Relaxed surfaces of Fe8Al (I4/mmm)

Miller indices refer to the conventional cell with roughly a = 8.6 Å, c = 2.8 Å. A slab's termination, or an adsorbate's site, needn't be the most stable one. Unless it was free, the lattice is the bulk crystal's, which may come from another functional.

A (110) slab (2 Al and 16 Fe atoms, net moment 38.4 μB), relaxed in RPBE with the first 6 atoms held:
18
Lattice="2.8889 0 0 1.4444 6.1262 0 0 0 24.3548" pbc="T T F"
Fe 1.444 0 11.102
Fe 2.889 2.038 11.159
Fe 1.444 4.089 11.159
Al 0 0 13.196
Fe 1.444 2.094 13.196
Fe 2.889 4.032 13.196
Al 1.444 0 7.074
Fe 2.889 2.108 7.064
Fe 1.444 4.018 7.064
Fe 1.444 2.039 9.091
Fe 2.889 4.088 9.091
Fe 0 0 9.173
Fe 2.889 2.031 15.23
Fe 1.444 4.095 15.23
Fe 1.444 0 15.32
Fe 1.444 2.058 17.249
Fe 2.889 4.068 17.249
Fe 0 0 17.294

A (110) slab with H added as an adsorbate (4 Al, 32 Fe and 1 H atoms, net moment 76.8 μB), relaxed in RPBE with the first 24 atoms held:
37
Lattice="5.7777 0 0 1.4444 6.1262 0 0 0 24.3548" pbc="T T F"
Fe 0 0 5.811
Fe 2.889 0 5.811
Fe 1.444 2.058 5.856
Fe 4.333 2.058 5.856
Fe 2.889 4.068 5.856
Fe 5.778 4.068 5.856
Fe 1.444 0 7.785
Fe 4.333 0 7.785
Fe 2.889 2.031 7.875
Fe 5.778 2.031 7.875
Fe 1.444 4.095 7.875
Fe 4.333 4.095 7.875
Al 0 0 9.909
Al 2.889 0 9.909
Fe 1.444 2.094 9.909
Fe 4.333 2.094 9.909
Fe 2.889 4.032 9.909
Fe 5.778 4.032 9.909
Fe 2.889 2.038 11.946
Fe 5.778 2.038 11.946
Fe 1.444 4.089 11.946
Fe 4.333 4.089 11.946
Fe 1.444 0 12.003
Fe 4.333 0 12.003
Fe 4.339 6.125 13.921
Fe 7.217 6.125 13.926
Fe 1.444 2.034 14.012
Fe 4.333 2.031 14.039
Fe 2.891 4.082 14.012
Fe 5.776 4.081 14.012
Al 4.333 0.008 16.019
Fe 1.44 4.027 16.024
Al 2.89 6.104 15.988
Fe 2.883 2.113 16.107
Fe 5.784 2.116 16.108
Fe 4.336 4.004 16.051
H 1.445 2.618 17.081

A (110) slab with H added as an adsorbate (4 Al, 32 Fe and 1 H atoms, net moment 76.8 μB), relaxed in RPBE with the first 24 atoms held:
37
Lattice="5.7777 0 0 1.4444 6.1262 0 0 0 24.3548" pbc="T T F"
Al 1.444 0 5.824
Al 4.333 0 5.824
Fe 2.889 2.108 5.814
Fe 5.778 2.108 5.814
Fe 1.444 4.018 5.814
Fe 4.333 4.018 5.814
Fe 1.444 2.039 7.841
Fe 4.333 2.039 7.841
Fe 2.889 4.088 7.841
Fe 5.778 4.088 7.841
Fe 0 0 7.923
Fe 2.889 0 7.923
Fe 1.444 0 9.852
Fe 4.333 0 9.852
Fe 2.889 2.038 9.909
Fe 5.778 2.038 9.909
Fe 1.444 4.089 9.909
Fe 4.333 4.089 9.909
Al 0 0 11.946
Al 2.889 0 11.946
Fe 1.444 2.094 11.946
Fe 4.333 2.094 11.946
Fe 2.889 4.032 11.946
Fe 5.778 4.032 11.946
Fe 2.887 2.03 13.981
Fe 5.779 2.028 13.98
Fe 1.443 4.093 13.987
Fe 4.334 4.094 13.989
Fe 2.89 6.121 14.063
Fe 5.776 6.122 14.09
Fe 1.442 2.041 16.007
Fe 4.338 2.055 15.997
Fe 2.885 4.051 16.001
Fe 5.783 4.072 16.002
Fe 2.893 0.006 16.082
Fe 5.776 0.003 16.076
H 1.44 0.55 17.022

A (110) slab (4 Al and 32 Fe atoms, net moment 77 μB), relaxed in RPBE with the first 24 atoms held:
36
Lattice="5.7777 0 0 1.4444 6.1262 0 0 0 24.3548" pbc="T T F"
Fe 0 0 5.811
Fe 2.889 0 5.811
Fe 1.444 2.058 5.856
Fe 4.333 2.058 5.856
Fe 2.889 4.068 5.856
Fe 5.778 4.068 5.856
Fe 1.444 0 7.785
Fe 4.333 0 7.785
Fe 2.889 2.031 7.875
Fe 5.778 2.031 7.875
Fe 1.444 4.095 7.875
Fe 4.333 4.095 7.875
Al 0 0 9.909
Al 2.889 0 9.909
Fe 1.444 2.094 9.909
Fe 4.333 2.094 9.909
Fe 2.889 4.032 9.909
Fe 5.778 4.032 9.909
Fe 2.889 2.038 11.946
Fe 5.778 2.038 11.946
Fe 1.444 4.089 11.946
Fe 4.333 4.089 11.946
Fe 1.444 0 12.003
Fe 4.333 0 12.003
Fe 0 -0.001 13.932
Fe 2.889 0 13.931
Fe 1.444 2.04 14.015
Fe 4.333 2.039 14.016
Fe 2.889 4.086 14.014
Fe 5.778 4.086 14.014
Al 1.445 0.001 16.033
Al 4.333 0.002 16.034
Fe 2.888 2.111 16.048
Fe 5.779 2.111 16.048
Fe 1.444 4.019 16.041
Fe 4.334 4.018 16.043

A (110) slab with N added as an adsorbate (4 Al, 32 Fe and 1 N atoms, net moment 75 μB), relaxed in RPBE with the first 24 atoms held:
37
Lattice="5.7777 0 0 1.4444 6.1262 0 0 0 24.3548" pbc="T T F"
Al 1.444 0 5.824
Al 4.333 0 5.824
Fe 2.889 2.108 5.814
Fe 5.778 2.108 5.814
Fe 1.444 4.018 5.814
Fe 4.333 4.018 5.814
Fe 1.444 2.039 7.841
Fe 4.333 2.039 7.841
Fe 2.889 4.088 7.841
Fe 5.778 4.088 7.841
Fe 0 0 7.923
Fe 2.889 0 7.923
Fe 1.444 0 9.852
Fe 4.333 0 9.852
Fe 2.889 2.038 9.909
Fe 5.778 2.038 9.909
Fe 1.444 4.089 9.909
Fe 4.333 4.089 9.909
Al 0 0 11.946
Al 2.889 0 11.946
Fe 1.444 2.094 11.946
Fe 4.333 2.094 11.946
Fe 2.889 4.032 11.946
Fe 5.778 4.032 11.946
Fe 2.883 2.028 13.976
Fe 5.784 2.026 13.985
Fe 1.439 4.092 13.991
Fe 4.34 4.098 13.992
Fe 2.888 6.111 14.042
Fe 4.333 0.001 14.071
Fe 4.328 2.044 15.973
Fe 1.45 2.076 16.029
Fe 2.88 4.06 16.003
Fe 5.785 4.087 16.031
Fe 1.445 6.124 16.073
Fe 4.333 6.124 16.073
N 1.443 0.547 17.012
